Relaxed structures from a DFT study of P2 adsorbed on Si-terminated tetragonal WSi2(112)

They can include metastable forms and reference structures, such as a clean host or a free molecule. Learned potentials proposed many of the starting structures, and made any amorphous part.

A slab (P2Si60W24), relaxed in rev-vdW-DF2 with the first 48 atoms held:
86
Lattice="12.8777 0 0 -3.2607 9.6582 0 0 0 22.5" pbc="T T F"
Si 3.079 3.092 6
Si 9.518 3.092 6
Si -0.154 6.311 6
Si 6.285 6.311 6
Si 3.051 9.531 6
Si 9.49 9.531 6
Si 5.51 2.3 6.67
Si 11.949 2.3 6.67
Si 2.276 5.519 6.67
Si 8.715 5.519 6.67
Si -0.957 8.739 6.67
Si 5.482 8.739 6.67
W 1.479 1.485 7.322
W 7.918 1.485 7.322
W 4.685 4.705 7.322
W 11.124 4.705 7.322
W 1.451 7.924 7.322
W 7.89 7.924 7.322
Si 3.887 0.671 7.973
Si 10.326 0.671 7.973
Si 0.654 3.89 7.973
Si 7.093 3.89 7.973
Si 3.86 7.109 7.973
Si 10.299 7.109 7.973
Si 3.085 3.098 8.643
Si 9.524 3.098 8.643
Si -0.148 6.317 8.643
Si 6.29 6.317 8.643
Si 3.057 9.537 8.643
Si 9.496 9.537 8.643
W 5.493 2.283 9.294
W 11.932 2.283 9.294
W 2.26 5.503 9.294
W 8.699 5.503 9.294
W -0.973 8.722 9.294
W 5.465 8.722 9.294
Si 1.462 1.468 9.946
Si 7.901 1.468 9.946
Si 4.668 4.688 9.946
Si 11.107 4.688 9.946
Si 1.435 7.907 9.946
Si 7.874 7.907 9.946
Si 3.893 0.676 10.616
Si 10.332 0.676 10.616
Si 0.66 3.896 10.616
Si 7.099 3.896 10.616
Si 3.866 7.115 10.616
Si 10.304 7.115 10.616
W 3.082 3.092 11.3
W 9.525 3.091 11.286
W -0.16 6.311 11.275
W 6.276 6.3 11.279
W 3.047 9.529 11.267
W 9.487 9.531 11.278
Si 5.528 2.284 11.888
Si 11.933 2.296 11.88
Si 2.273 5.512 11.884
Si 8.681 5.532 11.928
Si -0.964 8.736 11.873
Si 5.491 8.73 11.883
Si 11.141 4.692 12.641
Si 1.449 1.446 12.722
Si 7.888 1.456 12.699
Si 4.66 4.699 12.74
Si 1.412 7.915 12.741
Si 7.858 7.887 12.83
W 3.912 0.695 13.186
W 10.354 0.716 13.184
W 0.666 3.933 13.193
W 7.156 3.881 13.205
W 3.862 7.146 13.168
W 10.335 7.144 13.186
Si 9.52 3.041 13.907
Si 2.948 3.091 13.905
Si -0.211 6.304 13.891
Si 6.173 6.448 13.909
Si 9.473 9.487 13.899
Si 3.011 9.553 13.889
Si -0.734 2.208 14.389
Si 5.203 2.617 14.4
Si 2.153 5.784 14.392
Si -0.906 8.807 14.369
Si 5.394 8.937 14.403
Si 9.138 5.337 14.481
P 7.029 2.957 15.637
P 7.11 5.19 15.59

A slab (P2Si60W24), relaxed in rev-vdW-DF2 with the first 48 atoms held:
86
Lattice="12.8777 0 0 -3.2607 9.6582 0 0 0 22.5" pbc="T T F"
Si 3.079 3.092 6
Si 9.518 3.092 6
Si -0.154 6.311 6
Si 6.285 6.311 6
Si 3.051 9.531 6
Si 9.49 9.531 6
Si 5.51 2.3 6.67
Si 11.949 2.3 6.67
Si 2.276 5.519 6.67
Si 8.715 5.519 6.67
Si -0.957 8.739 6.67
Si 5.482 8.739 6.67
W 1.479 1.485 7.322
W 7.918 1.485 7.322
W 4.685 4.705 7.322
W 11.124 4.705 7.322
W 1.451 7.924 7.322
W 7.89 7.924 7.322
Si 3.887 0.671 7.973
Si 10.326 0.671 7.973
Si 0.654 3.89 7.973
Si 7.093 3.89 7.973
Si 3.86 7.109 7.973
Si 10.299 7.109 7.973
Si 3.085 3.098 8.643
Si 9.524 3.098 8.643
Si -0.148 6.317 8.643
Si 6.29 6.317 8.643
Si 3.057 9.537 8.643
Si 9.496 9.537 8.643
W 5.493 2.283 9.294
W 11.932 2.283 9.294
W 2.26 5.503 9.294
W 8.699 5.503 9.294
W -0.973 8.722 9.294
W 5.465 8.722 9.294
Si 1.462 1.468 9.946
Si 7.901 1.468 9.946
Si 4.668 4.688 9.946
Si 11.107 4.688 9.946
Si 1.435 7.907 9.946
Si 7.874 7.907 9.946
Si 3.893 0.676 10.616
Si 10.332 0.676 10.616
Si 0.66 3.896 10.616
Si 7.099 3.896 10.616
Si 3.866 7.115 10.616
Si 10.304 7.115 10.616
W 3.069 3.087 11.269
W 9.524 3.094 11.326
W -0.162 6.309 11.26
W 6.289 6.32 11.297
W 3.045 9.526 11.274
W 9.484 9.519 11.297
Si 5.488 2.288 11.867
Si 11.946 2.287 11.885
Si 2.269 5.532 11.872
Si 8.721 5.505 11.906
Si -0.964 8.724 11.88
Si 5.484 8.73 11.881
Si 11.135 4.721 12.607
Si 7.838 1.453 12.677
Si 4.623 4.684 12.732
Si 1.442 1.47 12.762
Si 1.414 7.915 12.772
Si 7.864 7.92 12.759
W 3.919 0.71 13.183
W 10.362 0.723 13.216
W 0.688 3.932 13.166
W 7.092 3.911 13.156
W 3.879 7.147 13.183
W 10.356 7.103 13.225
Si 3.016 3.1 13.887
Si -0.175 6.314 13.864
Si 6.143 6.308 13.905
Si 2.979 9.539 13.905
Si 9.44 9.526 13.934
Si 9.252 2.925 14.009
Si 5.392 2.544 14.368
Si 11.847 2.644 14.428
Si 2.207 5.688 14.379
Si 8.382 5.802 14.386
Si -1.052 8.993 14.37
Si 5.321 9.046 14.365
P 10.115 5.985 15.74
P 10.326 3.705 15.818
